Relaxed structures from a DFT study of these cases, among others:
- a bilayer of α-In2Se3-type In2S3 (fourfold side down) on α-In2Se3-type In2S3 (fourfold side up) in AcBbA BaAcB stacking; sites lettered from the bottom, anions in capitals
- a bilayer of α-In2Se3-type In2S3 (fourfold side down) on α-In2Se3-type In2S3 (fourfold side up) in AcBbA CbBaC stacking; sites lettered from the bottom, anions in capitals
- a bilayer of α-In2Se3-type In2S3 (fourfold side down) on α-In2Se3-type In2S3 (fourfold side up) midway between AcBbA BaAcB and AcBbA CbBaC stacking; sites lettered from the bottom, anions in capitals
- a bilayer of α-In2Se3-type In2S3 (fourfold side down) on α-In2Se3-type In2S3 (fourfold side up) in AcBbA AcCbA stacking; sites lettered from the bottom, anions in capitals
- a bilayer of α-In2Se3-type In2S3 (fourfold side down) on α-In2Se3-type In2S3 (fourfold side up) sliding from AcBbA BaAcB to AcBbA CbBaC stacking; sites lettered from the bottom, anions in capitals
- a bilayer of α-In2Se3-type In2S3 (fourfold side down) on α-In2Se3-type In2S3 (fourfold side up) with its upper layer shifted 1/6 of the cell's long diagonal from AcBbA AcCbA stacking; sites lettered from the bottom, anions in capitals
- a bilayer of α-In2Se3-type In2S3 (fourfold side down) on α-In2Se3-type In2S3 (fourfold side up) with its upper layer shifted 5/12 of the cell's long diagonal from AcBbA AcCbA stacking; sites lettered from the bottom, anions in capitals
- a bilayer of α-In2Se3-type In2S3 (fourfold side down) on α-In2Se3-type In2S3 (fourfold side up) with its upper layer shifted 7/12 of the cell's long diagonal from AcBbA AcCbA stacking; sites lettered from the bottom, anions in capitals

They can include metastable forms, forms that only their symmetry keeps from distorting, and reference structures, such as a clean host or a free molecule. Many lattices were held, and may come from another functional.

A free-standing sheet (4 In and 6 S atoms), relaxed in r2SCAN+rVV10:
10
Lattice="3.3495 -1.9338 0 3.3495 1.9338 0 0 0 30" pbc="T T F"
S 0 0 6.739
In 4.466 0 7.942
S 2.233 0 9.572
In 2.233 0 11.955
S 0 0 13.102
S 0 0 16.898
In 4.466 0 18.045
S 4.466 0 20.428
In 2.233 0 22.058
S 0 0 23.261

A free-standing sheet (4 In and 6 S atoms), relaxed in r2SCAN+rVV10 with the layers' lateral shift held:
10
Lattice="3.3495 -1.9338 0 3.3495 1.9338 0 0 0 30" pbc="T T F"
S 0.276 0 7.118
In 4.757 0 8.32
S 2.405 0 9.969
In 1.855 0 12.295
S 6.338 0 13.441
S 1.478 0 16.559
In 5.961 0 17.705
S 5.41 0 20.031
In 3.058 0 21.68
S 0.841 0 22.882

A free-standing sheet (4 In and 6 S atoms), relaxed in r2SCAN+rVV10:
10
Lattice="3.3495 -1.9338 0 3.3495 1.9338 0 0 0 30" pbc="T T F"
S 0 0 7.116
In 4.466 0 8.319
S 2.233 0 9.949
In 2.233 0 12.332
S 0 0 13.474
S 2.233 0 16.526
In 0 0 17.668
S 0 0 20.051
In 4.466 0 21.681
S 2.233 0 22.884

A free-standing sheet (4 In and 6 S atoms), relaxed in r2SCAN+rVV10 with the layers' lateral shift held:
10
Lattice="3.3495 -1.9338 0 3.3495 1.9338 0 0 0 30" pbc="T T F"
S 6.647 0 7.092
In 4.411 0 8.295
S 2.202 0 9.925
In 2.304 0 12.307
S 0.067 0 13.45
S 2.724 0 16.55
In 0.487 0 17.693
S 0.589 0 20.075
In 5.079 0 21.705
S 2.844 0 22.908

A free-standing sheet (4 In and 6 S atoms), relaxed in r2SCAN+rVV10 with the layers' lateral shift held:
10
Lattice="3.3495 -1.9338 0 3.3495 1.9338 0 0 0 30" pbc="T T F"
S 6.686 0 7.056
In 4.452 0 8.258
S 2.223 0 9.888
In 2.253 0 12.271
S 0.017 0 13.415
S 3.333 0 16.585
In 1.097 0 17.729
S 1.126 0 20.112
In 5.596 0 21.742
S 3.363 0 22.944

A free-standing sheet (4 In and 6 S atoms), relaxed in r2SCAN+rVV10 with the layers' lateral shift held:
10
Lattice="3.3495 -1.9338 0 3.3495 1.9338 0 0 0 30" pbc="T T F"
S 0.057 0 7.106
In 4.525 0 8.308
S 2.266 0 9.939
In 2.159 0 12.32
S 6.625 0 13.464
S 3.982 0 16.536
In 1.749 0 17.68
S 1.642 0 20.061
In 6.081 0 21.692
S 3.851 0 22.894

A free-standing sheet (4 In and 6 S atoms), relaxed in r2SCAN+rVV10:
10
Lattice="3.3495 -1.9338 0 3.3495 1.9338 0 0 0 30" pbc="T T F"
S 0 0 7.136
In 4.466 0 8.338
S 2.233 0 9.968
In 2.233 0 12.351
S 0 0 13.495
S 4.466 0 16.505
In 2.233 0 17.649
S 2.233 0 20.032
In 0 0 21.662
S 4.466 0 22.864

A free-standing sheet (4 In and 6 S atoms), relaxed in r2SCAN+rVV10 with the layers' lateral shift held:
10
Lattice="3.3495 -1.9338 0 3.3495 1.9338 0 0 0 30" pbc="T T F"
S 6.596 0 6.964
In 4.359 0 8.166
S 2.176 0 9.799
In 2.367 0 12.176
S 0.133 0 13.322
S 5.45 0 16.678
In 3.216 0 17.824
S 3.406 0 20.201
In 1.223 0 21.834
S 5.686 0 23.036

A free-standing sheet (4 In and 6 S atoms), relaxed in rev-vdW-DF2:
10
Lattice="3.3693 -1.9453 0 3.3693 1.9453 0 0 0 31" pbc="T T F"
S 0 0 7.237
In 4.492 0 8.459
S 2.246 0 10.084
In 2.246 0 12.489
S 0 0 13.656
S 0 0 17.344
In 4.492 0 18.511
S 4.492 0 20.916
In 2.246 0 22.541
S 0 0 23.763

A free-standing sheet (4 In and 6 S atoms), relaxed in rev-vdW-DF2 with the layers' lateral shift held:
10
Lattice="3.3693 -1.9453 0 3.3693 1.9453 0 0 0 31" pbc="T T F"
S 0.274 0 7.583
In 4.783 0 8.804
S 2.417 0 10.45
In 1.871 0 12.799
S 6.379 0 13.965
S 1.483 0 17.035
In 5.991 0 18.201
S 5.445 0 20.55
In 3.079 0 22.196
S 0.849 0 23.417

A free-standing sheet (4 In and 6 S atoms), relaxed in rev-vdW-DF2:
10
Lattice="3.3693 -1.9453 0 3.3693 1.9453 0 0 0 31" pbc="T T F"
S 0 0 7.581
In 4.492 0 8.803
S 2.246 0 10.429
In 2.246 0 12.835
S 0 0 13.998
S 2.246 0 17.002
In 0 0 18.165
S 0 0 20.571
In 4.492 0 22.197
S 2.246 0 23.419

A free-standing sheet (4 In and 6 S atoms), relaxed in rev-vdW-DF2 with the layers' lateral shift held:
10
Lattice="3.3693 -1.9453 0 3.3693 1.9453 0 0 0 31" pbc="T T F"
S 6.688 0 7.567
In 4.44 0 8.789
S 2.216 0 10.415
In 2.314 0 12.818
S 0.065 0 13.982
S 2.743 0 17.018
In 0.494 0 18.182
S 0.592 0 20.585
In 5.106 0 22.211
S 2.858 0 23.433

A free-standing sheet (4 In and 6 S atoms), relaxed in rev-vdW-DF2 with the layers' lateral shift held:
10
Lattice="3.3693 -1.9453 0 3.3693 1.9453 0 0 0 31" pbc="T T F"
S 6.731 0 7.52
In 4.484 0 8.741
S 2.239 0 10.368
In 2.26 0 12.774
S 0.01 0 13.94
S 3.359 0 17.06
In 1.109 0 18.226
S 1.13 0 20.632
In 5.624 0 22.259
S 3.377 0 23.48

A free-standing sheet (4 In and 6 S atoms), relaxed in rev-vdW-DF2 with the layers' lateral shift held:
10
Lattice="3.3693 -1.9453 0 3.3693 1.9453 0 0 0 31" pbc="T T F"
S 0.057 0 7.586
In 4.553 0 8.808
S 2.278 0 10.435
In 2.172 0 12.839
S 6.663 0 14.004
S 4.006 0 16.996
In 1.759 0 18.161
S 1.653 0 20.565
In 6.117 0 22.192
S 3.873 0 23.414

A free-standing sheet (4 In and 6 S atoms), relaxed in rev-vdW-DF2:
10
Lattice="3.3693 -1.9453 0 3.3693 1.9453 0 0 0 31" pbc="T T F"
S 0 0 7.614
In 4.492 0 8.835
S 2.246 0 10.462
In 2.246 0 12.868
S 0 0 14.034
S 4.492 0 16.966
In 2.246 0 18.132
S 2.246 0 20.538
In 0 0 22.165
S 4.492 0 23.386

A free-standing sheet (4 In and 6 S atoms), relaxed in rev-vdW-DF2 with the layers' lateral shift held:
10
Lattice="3.3693 -1.9453 0 3.3693 1.9453 0 0 0 31" pbc="T T F"
S 6.632 0 7.437
In 4.383 0 8.658
S 2.188 0 10.288
In 2.383 0 12.687
S 0.138 0 13.854
S 5.478 0 17.146
In 3.232 0 18.313
S 3.428 0 20.712
In 1.233 0 22.342
S 5.722 0 23.563

A free-standing sheet (4 In and 6 S atoms), relaxed in optB86b-vdW:
10
Lattice="3.3621 -1.9411 0 3.3621 1.9411 0 0 0 31" pbc="T T F"
S 0 0 7.235
In 4.483 0 8.459
S 2.241 0 10.085
In 2.241 0 12.488
S 0 0 13.659
S 0 0 17.341
In 4.483 0 18.512
S 4.483 0 20.915
In 2.241 0 22.541
S 0 0 23.765

A free-standing sheet (4 In and 6 S atoms), relaxed in optB86b-vdW with the layers' lateral shift held:
10
Lattice="3.3621 -1.9411 0 3.3621 1.9411 0 0 0 31" pbc="T T F"
S 0.965 0 7.917
In 5.487 0 9.13
S 2.818 0 10.936
In 0.964 0 12.758
S 5.456 0 13.96
S 2.389 0 17.04
In 0.157 0 18.242
S 5.027 0 20.064
In 2.358 0 21.87
S 0.155 0 23.083

A free-standing sheet (4 In and 6 S atoms), relaxed in optB86b-vdW:
10
Lattice="3.3621 -1.9411 0 3.3621 1.9411 0 0 0 31" pbc="T T F"
S 0 0 7.58
In 4.483 0 8.804
S 2.241 0 10.43
In 2.241 0 12.833
S 0 0 14
S 2.241 0 17
In 0 0 18.167
S 0 0 20.57
In 4.483 0 22.196
S 2.241 0 23.42

A free-standing sheet (4 In and 6 S atoms), relaxed in optB86b-vdW with the layers' lateral shift held:
10
Lattice="3.3621 -1.9411 0 3.3621 1.9411 0 0 0 31" pbc="T T F"
S 6.669 0 7.566
In 4.425 0 8.79
S 2.208 0 10.417
In 2.316 0 12.818
S 0.071 0 13.985
S 2.731 0 17.015
In 0.485 0 18.182
S 0.594 0 20.583
In 5.101 0 22.21
S 2.857 0 23.434

A free-standing sheet (4 In and 6 S atoms), relaxed in optB86b-vdW with the layers' lateral shift held:
10
Lattice="3.3621 -1.9411 0 3.3621 1.9411 0 0 0 31" pbc="T T F"
S 6.716 0 7.518
In 4.474 0 8.742
S 2.234 0 10.369
In 2.255 0 12.772
S 0.01 0 13.942
S 3.352 0 17.058
In 1.107 0 18.228
S 1.128 0 20.631
In 5.612 0 22.258
S 3.37 0 23.482

A free-standing sheet (4 In and 6 S atoms), relaxed in optB86b-vdW with the layers' lateral shift held:
10
Lattice="3.3621 -1.9411 0 3.3621 1.9411 0 0 0 31" pbc="T T F"
S 0.063 0 7.585
In 4.548 0 8.809
S 2.278 0 10.436
In 2.159 0 12.837
S 6.642 0 14.006
S 4.005 0 16.994
In 1.763 0 18.163
S 1.645 0 20.564
In 6.098 0 22.191
S 3.86 0 23.415

A free-standing sheet (4 In and 6 S atoms), relaxed in optB86b-vdW:
10
Lattice="3.3621 -1.9411 0 3.3621 1.9411 0 0 0 31" pbc="T T F"
S 0 0 7.62
In 4.483 0 8.844
S 2.241 0 10.47
In 2.241 0 12.873
S 0 0 14.042
S 4.483 0 16.958
In 2.241 0 18.127
S 2.241 0 20.53
In 0 0 22.156
S 4.483 0 23.38

A free-standing sheet (4 In and 6 S atoms), relaxed in optB86b-vdW with the layers' lateral shift held:
10
Lattice="3.3621 -1.9411 0 3.3621 1.9411 0 0 0 31" pbc="T T F"
S 6.61 0 7.443
In 4.365 0 8.667
S 2.177 0 10.297
In 2.39 0 12.692
S 0.148 0 13.863
S 5.456 0 17.137
In 3.214 0 18.308
S 3.426 0 20.703
In 1.238 0 22.333
S 5.718 0 23.557

A free-standing sheet (4 In and 6 S atoms), relaxed in LDA:
10
Lattice="3.3121 -1.9122 0 3.3121 1.9122 0 0 0 30" pbc="T T F"
S 0 0 6.841
In 4.416 0 8.047
S 2.208 0 9.638
In 2.208 0 12.01
S 0 0 13.162
S 0 0 16.838
In 4.416 0 17.99
S 4.416 0 20.362
In 2.208 0 21.953
S 0 0 23.159

A free-standing sheet (4 In and 6 S atoms), relaxed in LDA with the layers' lateral shift held:
10
Lattice="3.3121 -1.9122 0 3.3121 1.9122 0 0 0 30" pbc="T T F"
S 0.178 0 7.156
In 4.603 0 8.361
S 2.321 0 9.96
In 1.965 0 12.309
S 6.389 0 13.461
S 1.339 0 16.539
In 5.763 0 17.691
S 5.407 0 20.04
In 3.125 0 21.639
S 0.926 0 22.844

A free-standing sheet (4 In and 6 S atoms), relaxed in LDA:
10
Lattice="3.3121 -1.9122 0 3.3121 1.9122 0 0 0 30" pbc="T T F"
S 0 0 7.241
In 4.416 0 8.447
S 2.208 0 10.037
In 2.208 0 12.41
S 0 0 13.559
S 2.208 0 16.441
In 0 0 17.59
S 0 0 19.963
In 4.416 0 21.553
S 2.208 0 22.759

A free-standing sheet (4 In and 6 S atoms), relaxed in LDA with the layers' lateral shift held:
10
Lattice="3.3121 -1.9122 0 3.3121 1.9122 0 0 0 30" pbc="T T F"
S 6.579 0 7.217
In 4.369 0 8.423
S 2.179 0 10.014
In 2.27 0 12.385
S 0.059 0 13.535
S 2.701 0 16.465
In 0.49 0 17.615
S 0.581 0 19.986
In 5.015 0 21.577
S 2.805 0 22.783

A free-standing sheet (4 In and 6 S atoms), relaxed in LDA with the layers' lateral shift held:
10
Lattice="3.3121 -1.9122 0 3.3121 1.9122 0 0 0 30" pbc="T T F"
S 6.605 0 7.19
In 4.396 0 8.395
S 2.194 0 9.986
In 2.237 0 12.358
S 0.024 0 13.51
S 3.288 0 16.49
In 1.076 0 17.642
S 1.118 0 20.014
In 5.54 0 21.605
S 3.331 0 22.81

A free-standing sheet (4 In and 6 S atoms), relaxed in LDA with the layers' lateral shift held:
10
Lattice="3.3121 -1.9122 0 3.3121 1.9122 0 0 0 30" pbc="T T F"
S 0.045 0 7.25
In 4.463 0 8.456
S 2.234 0 10.048
In 2.15 0 12.419
S 6.564 0 13.571
S 3.924 0 16.429
In 1.715 0 17.581
S 1.63 0 19.952
In 6.025 0 21.544
S 3.819 0 22.75

A free-standing sheet (4 In and 6 S atoms), relaxed in LDA:
10
Lattice="3.3121 -1.9122 0 3.3121 1.9122 0 0 0 30" pbc="T T F"
S 0 0 7.29
In 4.416 0 8.495
S 2.208 0 10.087
In 2.208 0 12.46
S 0 0 13.612
S 4.416 0 16.388
In 2.208 0 17.54
S 2.208 0 19.913
In 0 0 21.505
S 4.416 0 22.71

A free-standing sheet (4 In and 6 S atoms), relaxed in LDA with the layers' lateral shift held:
10
Lattice="3.3121 -1.9122 0 3.3121 1.9122 0 0 0 30" pbc="T T F"
S 6.553 0 7.056
In 4.343 0 8.261
S 2.167 0 9.854
In 2.3 0 12.223
S 0.093 0 13.375
S 5.427 0 16.625
In 3.221 0 17.777
S 3.353 0 20.146
In 1.177 0 21.739
S 5.591 0 22.944

A free-standing sheet (4 In and 6 S atoms), relaxed in r2SCAN+rVV10 with the layers' lateral shift held:
10
Lattice="3.3495 -1.9338 0 3.3495 1.9338 0 0 0 30" pbc="T T F"
S 3.302 1.832 7.047
In 4.415 -0.106 8.249
S 2.2 -0.061 9.883
In 2.301 0.136 12.257
S 3.412 -1.801 13.401
S 3.287 0.35 16.599
In 1.048 0.347 17.743
S 1.149 0.544 20.117
In 5.633 0.59 21.751
S 3.397 0.585 22.953
